Relaxed surfaces of Ba2Gd2Co6B6Br (Amm2)

Miller indices refer to the conventional cell with roughly a = 3.6 Å, b = 3.6 Å, c = 40.0 Å. A slab's termination, or an adsorbate's site, needn't be the most stable one. Unless it was free, the lattice is the bulk crystal's, which may come from another functional.

A (001) slab (12 B, 4 Ba, 2 Br, 12 Co and 4 Gd atoms, net moment 28.5 μB), relaxed in r2SCAN with the first 26 atoms held:
34
Lattice="5.0762 0 0 0.0066 5.0762 0 0 0 35.8224" pbc="T T F"
B 3.809 1.269 12.634
B 1.274 3.807 12.634
Co 0 0 13.468
Co 2.538 0 13.461
Co 0.003 2.538 13.461
Co 2.541 2.538 13.468
B 1.271 1.269 14.306
B 3.812 3.807 14.306
Gd 3.809 1.269 15.807
Gd 1.274 3.807 15.807
B 1.271 1.269 17.317
B 3.812 3.807 17.317
Co 0 0 18.182
Co 2.538 0 18.183
Co 0.003 2.538 18.183
Co 2.541 2.538 18.182
B 3.809 1.269 19.05
B 1.274 3.807 19.05
Gd 1.271 1.269 20.551
Gd 3.812 3.807 20.551
B 3.809 1.269 22.053
B 1.274 3.807 22.053
Co 0 0 22.898
Co 2.538 0 22.897
Co 0.003 2.538 22.897
Co 2.541 2.538 22.898
Br 1.274 3.807 8.56
Ba 1.271 1.269 10.711
Ba 3.812 3.807 10.711
B 1.271 1.269 23.748
B 3.812 3.807 23.68
Ba 3.809 1.269 25.642
Ba 1.274 3.807 25.641
Br 3.812 3.807 27.788

A (113) slab (30 B, 10 Ba, 5 Br, 30 Co and 10 Gd atoms, net moment 62 μB), relaxed in r2SCAN with the first 28 atoms held:
85
Lattice="5.0762 0 0 1.2641 20.3812 0 0 0 27.9434" pbc="T T F"
B 5.089 4.13 12.001
Br 2.548 17.981 12.051
Gd 2.551 5.605 12.281
Co 1.281 12.807 12.359
Co 3.819 12.808 12.359
B 5.089 7.088 12.563
B 2.551 8.79 12.887
Co 1.284 3.069 13.091
Co 3.822 3.063 13.09
Gd 5.089 10.265 13.167
B 2.551 11.741 13.448
Ba 2.555 0.157 13.829
B 5.089 13.37 13.758
Co 1.284 7.701 13.971
Co 3.822 7.701 13.972
Ba 2.551 15.273 14.119
B 5.093 2.013 14.182
B 2.555 3.656 14.494
Br 5.089 17.507 14.544
Gd 5.093 5.131 14.775
Co 1.284 12.334 14.852
Co 3.822 12.333 14.852
B 2.555 6.614 15.057
B 5.093 8.316 15.38
Co 1.287 2.589 15.583
Co 3.825 2.595 15.584
Gd 2.555 9.791 15.661
B 5.093 11.266 15.941
Ba 2.551 14.443 7.153
Ba 2.557 1.71 7.934
Co 1.267 4.277 8.094
Co 3.839 4.258 8.091
Gd 5.089 11.147 8.109
B 2.551 10.284 8.324
B 5.089 13.926 8.646
B 2.55 11.958 8.67
Br 4.785 19.033 8.92
B 5.095 3.208 9.138
Co 1.342 8.867 9.108
Co 3.76 8.867 9.108
B 2.555 4.575 9.52
Gd 5.09 6.19 9.631
Co 1.284 13.103 9.788
Co 3.817 13.102 9.788
B 2.551 7.651 10.07
B 5.089 9.287 10.445
Co 1.284 3.559 10.602
Co 3.824 3.563 10.602
Gd 2.551 10.682 10.896
Ba 5.074 15.943 10.914
Ba 5.105 0.63 11.044
B 5.088 12.16 10.986
B 2.55 13.741 11.178
Co 1.284 8.148 11.494
Co 3.819 8.148 11.494
B 2.556 2.516 11.68
B 2.554 12.843 16.262
Co 1.286 7.247 16.449
Co 3.823 7.247 16.449
B 2.554 1.631 16.75
Ba 1.273 19.971 16.897
B 5.094 3.242 16.954
Gd 2.554 4.717 17.046
Ba 5.094 14.809 17.058
Co 1.287 11.822 17.347
Co 3.821 11.822 17.346
Br 2.565 16.877 17.411
B 5.092 6.096 17.493
B 2.554 7.722 17.874
Co 1.29 2.295 18.151
Co 3.818 2.294 18.151
Gd 5.092 9.176 18.316
B 2.554 10.803 18.428
Co 1.345 6.51 18.835
Co 3.764 6.51 18.834
B 5.092 12.052 18.815
B 5.091 1.463 19.283
B 2.555 3.424 19.274
B 2.555 5.099 19.622
Gd 5.093 4.238 19.844
Co 1.277 11.054 19.862
Co 3.831 11.054 19.862
Ba 2.552 13.689 20.204
Br 5.088 15.74 20.33
Ba 2.554 0.891 20.748

A (111) slab (30 B, 10 Ba, 5 Br, 30 Co and 10 Gd atoms, net moment 66 μB), relaxed in r2SCAN with the first 31 atoms held:
85
Lattice="5.0762 0 0 -1.2707 20.0626 0 0 0 27.9672" pbc="T T F"
Co 1.274 5.038 11.871
Co 3.812 5.045 11.872
Co 3.812 9.75 12.17
Co 1.274 9.75 12.17
Co 1.274 14.455 12.468
Co 3.812 14.456 12.468
Ba 0.007 2.247 12.966
B 2.545 4.132 13.085
B 0.007 5.801 13.191
Gd 2.545 7.299 13.286
B 0.007 8.806 13.382
B 2.545 10.535 13.491
Gd 0.007 12.034 13.586
B 2.545 13.532 13.681
B 0.007 15.188 13.786
Ba 2.545 17.121 13.909
Br 0.007 19.39 14.053
Co 1.277 4.884 14.405
Co 3.815 4.878 14.404
Co 1.277 9.589 14.703
Co 3.815 9.59 14.703
Co 1.277 14.296 15.001
Co 3.815 14.295 15.001
Ba 2.548 2.086 15.499
B 0.01 3.972 15.618
B 2.548 5.641 15.724
Gd 0.01 7.139 15.819
B 2.548 8.646 15.915
B 0.01 10.374 16.024
Gd 2.548 11.873 16.119
B 0.01 13.372 16.214
Ba 0.019 4.634 6.521
Ba 2.544 15.164 7.011
Br 0.082 1.555 7.563
B 2.552 5.124 8
Gd 2.545 7.925 8.154
Gd 0.005 12.1 8.421
B 0.009 6.98 8.509
B 0.005 14.937 8.604
B 0.007 8.71 8.657
B 2.544 11.234 8.825
B 2.543 12.958 8.888
Co 1.272 5.583 9.312
Co 3.824 5.584 9.313
Ba 2.601 2.534 9.529
Co 1.274 9.91 9.655
Co 3.814 9.91 9.655
Co 1.286 14.286 9.845
Co 3.8 14.285 9.845
B 0.009 4.539 10.452
B 2.545 6.072 10.737
Ba -0.005 17.154 10.702
B 2.544 8.967 10.858
Gd 0.008 7.51 11.015
B 0.005 10.692 10.968
Br 2.514 19.555 11.004
B 2.542 15.151 11.133
B 0.005 13.611 11.19
Gd 2.544 12.133 11.299
B 2.546 15.035 16.321
Ba 0.006 17.051 16.832
Co 1.285 4.692 16.918
Co 3.815 4.699 16.919
Br 2.564 19.356 16.967
Co 1.279 9.417 17.2
Co 3.817 9.417 17.2
Co 1.277 14.137 17.524
Co 3.814 14.136 17.523
B 2.551 3.91 18.2
B 0.012 5.328 18.24
B 0.01 8.586 18.445
Gd 2.549 6.979 18.527
B 2.548 10.036 18.554
B 2.546 13.301 18.734
Gd 0.008 11.608 18.802
Ba 0.031 2.029 18.947
B 0.006 14.586 18.947
Co 1.305 4.626 19.495
Co 3.801 4.613 19.495
Co 1.277 9.22 19.752
Co 3.818 9.22 19.751
Br -0.045 18.611 19.897
Co 1.26 13.713 20.114
Co 3.827 13.72 20.114
Ba 2.523 16.363 20.097

A (117) slab (30 B, 10 Ba, 5 Br, 30 Co and 10 Gd atoms, net moment 67.4 μB), relaxed in r2SCAN with the first 34 atoms held:
85
Lattice="5.0762 0 0 1.2575 21.9046 0 0 0 28.2217" pbc="T T F"
B 2.545 2.02 11.862
B 5.079 8.914 12.144
B 5.083 3.549 12.54
Co 1.271 12.947 12.545
Co 3.809 12.946 12.544
Ba 2.538 15.975 12.5
Gd 2.541 10.287 12.753
Co 1.274 7.607 12.952
Co 3.812 7.606 12.952
Gd 2.545 4.921 13.149
Co 1.277 2.268 13.36
Co 3.815 2.262 13.357
B 5.079 11.659 13.362
Br 5.076 18.054 13.422
Ba 3.805 21.169 13.416
B 5.083 6.301 13.761
B 2.541 13.175 14.034
B 5.086 0.991 14.182
B 2.545 7.885 14.464
Ba 5.079 14.946 14.82
B 2.548 2.519 14.86
Co 1.274 11.916 14.864
Co 3.812 11.917 14.865
Gd 5.083 9.257 15.073
Co 1.277 6.577 15.272
Co 3.815 6.577 15.272
Gd 5.086 3.892 15.469
Co 1.281 1.233 15.677
Co 3.819 1.239 15.68
B 2.545 10.63 15.682
Br 2.541 17.024 15.742
Ba 1.271 20.139 15.736
B 2.548 5.272 16.081
B 5.083 12.146 16.354
Ba 2.572 2.865 7.412
Br 3.976 21.663 8.242
B 5.085 6.278 8.439
Gd 2.546 7.205 8.494
Co 1.208 4.756 8.9
Co 3.888 4.756 8.902
B 5.083 7.822 9.261
Ba 5.065 16.804 9.306
B 5.087 3.378 9.516
B 2.533 15.074 9.547
B 2.542 9.82 10.076
B 2.548 4.694 10.3
Co 1.267 13.954 10.29
Co 3.805 13.957 10.29
Ba 0.095 0.419 10.372
Gd 5.078 11.278 10.369
Co 1.257 8.583 10.62
Co 3.829 8.583 10.619
Br 2.451 18.975 10.614
Co 1.29 3.304 11.023
Co 3.804 3.301 11.023
B 2.538 12.687 11.045
Gd 5.082 5.886 11.057
B 2.543 7.281 11.463
B 5.076 14.22 11.711
B 3.809 21.871 16.487
B 5.085 6.846 16.754
B 5.091 1.48 17.13
Gd 2.545 8.218 17.212
Co 1.27 10.882 17.193
Co 3.819 10.883 17.193
Co 1.283 5.596 17.593
Co 3.811 5.598 17.592
Ba 2.543 13.82 17.577
Gd 2.547 2.924 17.731
Co 3.831 0.243 17.936
Co 1.285 0.256 17.943
B 5.083 9.549 17.948
B 5.085 4.315 18.375
B 2.545 10.873 18.701
B 1.28 21.386 19
B 2.545 6.209 19.185
Co 1.36 9.462 19.319
Co 3.729 9.461 19.318
Br 5.082 14.751 19.477
Co 1.367 4.531 19.803
Co 3.717 4.543 19.788
B 2.543 7.949 19.777
Gd 5.083 7.114 19.857
Ba 5.082 11.64 20.515
Ba 2.584 0.749 20.595

A (115) slab (30 B, 10 Ba, 5 Br, 30 Co and 10 Gd atoms, net moment 67.1 μB), relaxed in r2SCAN with the first 30 atoms held:
85
Lattice="5.0762 0 0 -1.2773 21.0038 0 0 0 27.5609" pbc="T T F"
Gd 0.003 6.512 11.849
B 0 14.814 11.817
Co 1.274 3.892 12.35
B 2.541 7.951 12.305
Co 3.812 3.899 12.352
Ba 2.538 16.66 12.402
Ba 0.007 0.919 12.739
B 0.003 9.603 12.828
Co 1.271 13.655 12.781
Co 3.809 13.654 12.781
Br 0 18.828 13.089
B 2.545 2.72 13.31
Gd 2.541 11.035 13.282
B 0.003 12.466 13.736
B 0.007 4.314 13.815
Co 1.274 8.393 13.776
Co 3.812 8.393 13.776
B 2.541 14.047 14.237
Gd 2.545 5.745 14.268
B 0.007 7.185 14.724
Co 1.277 3.132 14.771
Co 3.815 3.126 14.769
Ba 0.003 15.894 14.822
Ba 2.548 0.153 15.158
B 2.545 8.836 15.248
Co 1.274 12.888 15.201
Co 3.812 12.889 15.201
Br 2.541 18.061 15.509
B 0.01 1.953 15.729
Gd 0.007 10.268 15.702
Ba 0.02 4.503 6.979
Br 0.093 1.336 7.459
Co 1.22 14.665 7.879
Co 3.854 14.663 7.878
Gd 2.539 12.321 8.345
B 2.553 4.698 8.543
B 0.001 11.461 8.507
B 0 13.359 8.9
Ba -0.011 17.18 9.003
Co 1.156 9.981 9.085
Co 3.926 9.98 9.085
Gd 2.543 7.494 9.222
B 2.537 15.169 9.214
B 0.007 6.465 9.385
Ba 2.61 1.872 9.548
B 0.005 8.336 9.774
Co 1.268 4.95 9.909
Co 3.826 4.951 9.91
Br 2.496 19.455 10.117
B 2.541 10.251 10.398
Co 1.244 14.272 10.354
Co 3.832 14.273 10.354
B 0.009 3.703 10.848
Gd 0.002 11.72 11.034
B 2.539 13.204 11.343
B 2.544 5.117 11.438
Co 1.25 9.069 11.352
Co 3.834 9.069 11.352
B 2.543 11.658 16.112
B 2.548 3.591 16.205
Co 1.252 7.726 16.201
Co 3.838 7.726 16.201
Gd 0.007 5.075 16.513
B 0.004 13.097 16.701
Co 1.252 2.529 17.202
Co 3.842 2.533 17.205
B 2.545 6.544 17.151
Co 1.264 11.856 17.641
Co 3.822 11.856 17.641
Ba 2.535 14.905 17.725
B 0.006 8.467 17.782
B 0.006 10.355 18.172
B 2.546 1.631 18.346
Gd 2.544 9.325 18.33
Co 1.162 6.831 18.462
Co 3.929 6.831 18.463
B 0.009 3.453 18.646
Ba 3.801 20.815 18.689
B 0.007 5.356 19.039
B 2.542 12.194 18.99
Gd 2.545 4.504 19.198
Br -0.01 15.871 19.643
Co 1.237 2.174 19.689
Co 3.854 2.172 19.69
Ba 0.003 12.615 20.456

A (106) slab (24 B, 8 Ba, 4 Br, 24 Co and 8 Gd atoms, net moment 60.9 μB), relaxed in r2SCAN with the first 26 atoms held:
68
Lattice="3.5917 0 0 1.7959 22.731 0 0 0 28.9434" pbc="T T F"
Co 1.796 2.025 12.106
B 1.796 6.284 12.359
Gd 3.592 21.815 12.562
Co 3.592 7.028 12.759
Co 3.592 18.905 13.034
Gd 3.592 4.112 13.228
B 1.796 19.644 13.431
Br 3.592 12.303 13.558
Co 3.592 1.176 13.686
B 1.796 1.94 14.097
Ba 1.796 9.451 14.061
B 3.592 17.322 14.219
Co 1.796 6.179 14.339
Co 1.796 18.051 14.611
B 3.592 6.896 14.724
Ba 1.796 14.809 14.905
B 1.796 22.296 14.857
Co 1.796 0.327 15.266
B 1.796 4.586 15.519
Gd 3.592 20.117 15.722
Co 3.592 5.329 15.919
Co 3.592 17.207 16.194
Gd 3.592 2.414 16.388
B 1.796 17.946 16.591
Br 3.592 10.605 16.718
Co 1.796 22.209 16.846
B 3.592 21.144 8.026
Ba 1.796 18.654 8.317
Co 1.796 21.534 8.47
B 3.592 3.287 8.708
Co 1.796 3.749 9.118
Gd 1.796 0.927 9.307
B 1.796 8.32 9.333
Co 3.592 8.768 9.742
Br 3.592 14.159 9.908
Gd 3.592 5.911 9.957
Co 3.592 20.711 9.96
Ba 1.796 11.305 10.371
B 1.796 21.41 10.385
Co 3.592 2.935 10.618
B 1.796 3.675 11.031
B 3.592 19.041 11.028
Co 1.796 7.926 11.242
Co 1.796 19.75 11.459
B 3.592 8.592 11.617
Ba 1.796 16.495 11.59
B 3.592 1.263 11.696
B 1.796 0.244 17.255
B 3.592 15.617 17.348
Ba 1.796 7.737 17.427
Co 1.796 4.467 17.49
Co 1.796 16.312 17.705
B 3.592 5.122 17.89
B 1.796 20.565 17.934
Co 3.592 21.312 18.337
B 1.796 2.821 18.582
Ba 1.796 13.185 18.785
Co 3.592 3.515 18.999
Gd 3.592 18.399 18.981
Co 3.592 15.594 19.256
B 1.796 16.121 19.635
Gd 3.592 0.611 19.656
Co 1.796 20.544 19.856
Br 3.592 8.319 20.199
B 3.592 21.028 20.253
Co 1.796 2.722 20.49
Ba 1.796 5.592 20.732
B 3.592 2.994 20.95

A (104) slab (24 B, 8 Ba, 4 Br, 24 Co and 8 Gd atoms, net moment 60.8 μB), relaxed in r2SCAN with the first 25 atoms held:
68
Lattice="3.5917 0 0 1.7959 21.2689 0 0 0 28.3827" pbc="T T F"
Co 1.796 4.584 11.66
Co 1.796 20.804 11.756
Gd 1.796 1.743 12.547
Gd 3.592 6.815 12.459
Ba 1.796 12.218 12.49
Ba 1.796 17.642 12.528
Co 3.592 3.98 13.348
Co 1.796 9.024 13.25
Co 3.592 20.205 13.446
B 3.592 9.79 13.525
B 1.796 4.796 13.641
B 1.796 20.994 13.729
B 3.592 2.56 14.745
B 1.796 7.623 14.654
Co 3.592 8.418 14.938
Br 3.592 13.754 14.945
B 3.592 18.815 14.853
Co 1.796 3.374 15.036
Co 1.796 19.594 15.132
Gd 3.592 5.605 15.836
Gd 1.796 0.534 15.924
Ba 1.796 11.008 15.866
Ba 1.796 16.432 15.905
Co 1.796 7.814 16.627
Co 3.592 2.77 16.725
Br 3.592 16.373 7.747
B 1.796 10.413 8.003
B 3.592 5.299 8.121
B 1.796 0.352 8.173
Co 3.592 10.919 8.346
Co 1.796 5.827 8.45
Co 3.592 0.798 8.539
Ba 1.796 13.559 8.5
Ba 1.796 19.06 8.695
Gd 3.592 8.106 8.968
Gd 1.796 3.043 9.06
Co 1.796 10.287 9.948
Co 1.796 0.234 10.135
Co 3.592 5.26 10.055
B 3.592 10.984 10.224
B 3.592 0.997 10.439
B 1.796 6.06 10.352
Br 3.592 14.865 11.231
B 1.796 8.815 11.28
B 3.592 3.77 11.366
B 3.592 20.033 11.454
Co 3.592 9.607 11.581
Co 3.592 19.018 16.81
B 3.592 8.583 16.924
B 1.796 3.599 17.013
B 1.796 19.82 17.102
B 3.592 1.311 18.048
B 1.796 6.359 17.955
Co 3.592 7.129 18.25
B 3.592 17.612 18.191
Co 1.796 2.124 18.331
Co 1.796 18.364 18.438
Br 3.592 12.477 18.987
Gd 3.592 4.368 19.318
Gd 3.592 20.634 19.379
Ba 1.796 9.557 19.505
Co 1.796 6.601 19.858
Ba 1.796 15.463 19.929
Co 3.592 1.631 19.952
Co 3.592 17.928 20.085
B 3.592 7.062 20.217
B 1.796 2.184 20.257
B 1.796 18.512 20.368

A (015) slab (24 B, 8 Ba, 4 Br, 24 Co and 8 Gd atoms, net moment 61.2 μB), relaxed in r2SCAN with the first 24 atoms held:
68
Lattice="3.587 0 0 0 21.9437 0 0 0 28.5262" pbc="T T F"
Ba 0 3.531 12.043
Co 0 12.181 12.1
Br 0 6.862 12.517
Gd 1.794 20.121 12.476
Gd 0 15.057 12.778
Co 1.794 1.052 13.155
Ba 1.794 9.671 13.226
Co 0 17.954 13.448
B 0 0.282 13.5
Co 1.794 12.916 13.738
B 1.794 17.162 13.803
B 0 12.173 14.072
B 1.794 2.542 14.455
B 0 19.478 14.732
Co 0 1.781 14.796
B 1.794 14.422 15.032
Co 1.794 18.688 15.086
Ba 0 5.001 15.32
Co 0 13.65 15.377
Br 0 8.331 15.795
Gd 1.794 21.59 15.753
Gd 0 16.527 16.056
Co 1.794 2.522 16.432
Ba 1.794 11.141 16.503
B 1.794 21.182 8.007
B 0 16.222 8.346
Co 0 20.728 8.406
Ba 0 1.769 8.488
B 1.794 11.108 8.599
Co 1.794 15.726 8.721
Br 0 5.137 8.97
Co 0 10.628 8.979
Gd 1.794 18.547 9.103
Ba 1.794 8.039 9.439
Gd 0 13.494 9.397
Co 1.794 21.437 9.955
Co 0 16.43 10.275
B 0 20.698 10.321
Co 1.794 11.386 10.526
B 1.794 15.664 10.633
B 0 10.694 10.86
B 1.794 1.061 11.158
Co 0 0.32 11.525
B 0 18.02 11.462
B 1.794 12.95 11.753
Co 1.794 17.234 11.835
Co 0 19.401 16.702
B 0 1.741 16.78
Co 1.794 14.38 17.003
B 1.794 18.606 17.071
B 0 13.666 17.358
B 1.794 4.02 17.691
B 0 20.963 17.913
Co 0 3.293 18.009
B 1.794 15.942 18.217
Co 1.794 20.189 18.262
Co 0 15.199 18.574
Gd 1.794 1.121 19.118
Ba 0 6.388 19.27
Br 0 10.102 19.376
Gd 0 18.052 19.432
Co 1.794 3.934 19.596
Co 0 20.844 19.832
B 0 3.377 19.938
Ba 1.794 12.904 20.034
Co 1.794 15.868 20.132
B 1.794 20.329 20.192
B 0 15.474 20.539

A (017) slab (24 B, 8 Ba, 4 Br, 24 Co and 8 Gd atoms, net moment 61.3 μB), relaxed in r2SCAN with the first 27 atoms held:
68
Lattice="3.587 0 0 0 23.6417 0 0 0 29.2952" pbc="T T F"
B 0 16.21 12.27
Co 1.794 22.803 12.371
Gd 1.794 2.128 12.629
Co 1.794 5.069 12.903
B 1.794 18.57 12.908
B 0 4.354 13.352
Co 0 17.854 13.358
Gd 0 20.796 13.631
Co 0 0.116 13.892
B 1.794 6.725 13.984
Co 0 6.019 14.427
B 1.794 23.023 14.353
Ba 0 9.28 14.5
Br 0 12.644 14.509
Ba 1.794 15.525 14.82
Co 1.794 18.81 14.878
B 0 1.804 14.953
B 0 18.12 15.311
Co 1.794 1.071 15.413
Gd 1.794 4.037 15.671
Co 1.794 6.979 15.945
B 1.794 20.48 15.95
B 0 6.264 16.394
Co 0 19.764 16.4
Gd 0 22.706 16.673
Co 0 2.026 16.934
B 1.794 8.635 17.026
B 1.794 2.471 8.058
Ba 0 5.013 8.148
Co 0 2.114 8.523
B 0 21.317 9.062
Gd 1.794 0.061 9.499
Co 1.794 20.881 9.503
Co 1.794 3.027 9.96
B 1.794 16.365 9.987
B 0 2.354 10.426
Co 0 15.94 10.416
Gd 0 18.789 10.475
B 1.794 4.745 10.925
Co 0 21.795 10.947
Br 0 10.6 11.243
Ba 0 7.307 11.259
Ba 1.794 13.445 11.335
Co 0 4.079 11.398
B 1.794 21.085 11.407
Co 1.794 16.865 11.878
B 0 23.534 11.912
B 1.794 1.292 17.393
Co 0 7.961 17.417
Br 0 14.709 17.657
B 0 3.745 17.902
Co 1.794 20.747 17.91
Ba 1.794 17.481 18.141
Ba 0 11.211 18.233
B 0 20.137 18.349
Co 1.794 3.03 18.358
Gd 1.794 5.985 18.81
Co 1.794 8.815 18.912
B 1.794 22.466 18.886
B 0 8.314 19.322
Co 0 21.806 19.354
Gd 0 1.109 19.809
Co 0 3.908 19.818
B 1.794 3.454 20.25
Co 1.794 22.713 20.782
Br 0 17.211 20.93
Ba 1.794 19.902 21.282
B 0 22.498 21.267

A (011) slab (18 B, 6 Ba, 3 Br, 18 Co and 6 Gd atoms, net moment 47.1 μB), relaxed in r2SCAN with the first 17 atoms held:
51
Lattice="3.587 0 0 0 20.1028 0 0 0 26.0748" pbc="T T F"
Ba 0 17.861 11.477
Co 1.794 15.155 11.72
B 0 14.314 11.796
Co 1.794 10.453 12.142
B 0 11.315 12.065
Gd 0 8.093 12.353
B 0 4.946 12.636
Co 1.794 5.757 12.563
Br 0 0.752 13.012
B 1.794 16.14 13.435
Co 0 15.309 13.509
Gd 1.794 12.979 13.718
Co 0 10.614 13.93
B 1.794 9.75 14.008
B 1.794 6.758 14.276
Co 0 5.916 14.352
Ba 1.794 3.177 14.597
Ba 0 17.12 7.422
B 0 14.198 8.228
Co 1.794 14.859 8.262
B 0 10.679 8.553
Gd 0 7.764 8.733
Co 1.794 10.047 8.721
B 0 4.904 8.992
Br 0 0.057 9.072
Co 1.794 5.504 9.107
B 1.794 15.83 9.894
Gd 1.794 12.617 10.01
Co 0 15.048 9.965
Ba 1.794 2.728 10.435
Co 0 10.207 10.419
B 1.794 9.359 10.513
Co 0 5.647 10.81
B 1.794 6.49 10.75
B 0 14.565 15.316
Co 1.794 15.4 15.265
B 0 11.7 15.559
Ba 0 18.184 15.561
Co 1.794 10.854 15.652
Co 1.794 6.046 16.109
Gd 0 8.452 16.056
B 0 5.306 16.185
Br 0 1.508 17.021
Co 0 15.522 16.976
B 1.794 16.143 17.085
Co 0 11.025 17.354
Gd 1.794 13.285 17.367
B 1.794 10.409 17.528
Co 0 6.232 17.824
B 1.794 6.863 17.883
Ba 1.794 3.953 18.658
